Relaxed structures from a DFT study of the gas-phase ligand exchange Ru(Me-amd)2(CO)2 + Si2H6 → RuH(Me-amd)(CO)2 + CH3NC(CH3)N(CH3)SiH2SiH3; Me-amd: N,N'-dimethylacetamidinate

They can include metastable forms and fragments. Learned potentials proposed many of the starting structures.

The products' complex (10 C, 24 H, 4 N, 2 O, 1 Ru and 2 Si atoms, singlet), relaxed in ωB97X-D3(BJ):
43
pbc="F F F"
Ru -0.665 0.804 -1.951
C -2.085 -2.182 -1.834
H -1.885 -3.17 -1.384
H -2.96 -1.759 -1.319
H -2.358 -2.326 -2.895
N -0.968 -1.281 -1.673
C 0.271 -1.589 -2.115
C 0.699 -2.995 -2.42
H 0.463 -3.653 -1.572
H 1.773 -3.061 -2.633
H 0.146 -3.363 -3.299
N 0.977 -0.499 -2.245
C 2.37 -0.385 -2.581
H 2.889 -1.356 -2.581
H 2.875 0.267 -1.848
H 2.491 0.073 -3.577
C -2.25 1.616 2.428
H -2.42 1.447 3.504
H -2.282 2.704 2.242
H -3.09 1.163 1.885
N -1.013 1.011 1.967
C 0.206 1.364 2.5
C 0.223 2.296 3.687
H -0.275 3.246 3.44
H -0.325 1.849 4.531
H 1.246 2.513 4.012
N 1.231 0.844 1.928
C 2.576 1.075 2.414
H 3.281 0.513 1.783
H 2.868 2.14 2.365
H 2.718 0.73 3.454
C 0.051 2.499 -2.339
O 0.512 3.512 -2.606
C -2.386 1.524 -1.785
O -3.457 1.926 -1.712
Si -0.896 -0.074 0.56
H -2.337 -0.354 0.362
H -0.013 0.896 -0.311
H -0.968 0.645 -3.513
Si 0.466 -1.827 1.177
H -0.139 -3.144 0.795
H 0.652 -1.874 2.652
H 1.79 -1.767 0.506

An intermediate (10 C, 24 H, 4 N, 2 O, 1 Ru and 2 Si atoms, singlet), relaxed in ωB97X-D3(BJ):
43
pbc="F F F"
Ru 1.196 -0.774 0.259
C 0.456 1.393 2.764
H 0.991 2.159 2.186
H -0.535 1.802 3.028
H 1.023 1.231 3.699
N 0.355 0.191 1.972
C -0.24 -0.909 2.4
C -1.045 -0.983 3.668
H -0.404 -0.765 4.536
H -1.503 -1.97 3.806
H -1.841 -0.223 3.65
N -0.021 -1.907 1.559
C -0.566 -3.235 1.655
H 0.004 -3.905 0.995
H -0.5 -3.651 2.676
H -1.625 -3.285 1.336
C -1.855 -0.703 -0.439
H -1.95 -0.448 0.624
H -2.663 -0.175 -0.966
H -2.009 -1.79 -0.542
N -0.541 -0.29 -0.899
C -0.378 0.169 -2.127
C -1.444 0.031 -3.187
H -2.003 0.976 -3.284
H -0.982 -0.179 -4.16
H -2.15 -0.775 -2.96
N 0.755 0.81 -2.395
C 1.01 1.345 -3.721
H 1.066 0.55 -4.482
H 0.249 2.08 -4.039
H 1.981 1.858 -3.705
C 2.714 -1.162 1.312
O 3.623 -1.38 1.966
C 1.654 -1.983 -1.107
O 1.896 -2.735 -1.933
Si 1.544 1.687 -0.829
H 2.263 0.203 -0.566
H 2.22 2.099 0.475
H 2.515 2.38 -1.73
Si -0.458 2.839 -0.437
H -1.308 2.916 -1.666
H -0.169 4.246 -0.022
H -1.324 2.264 0.627
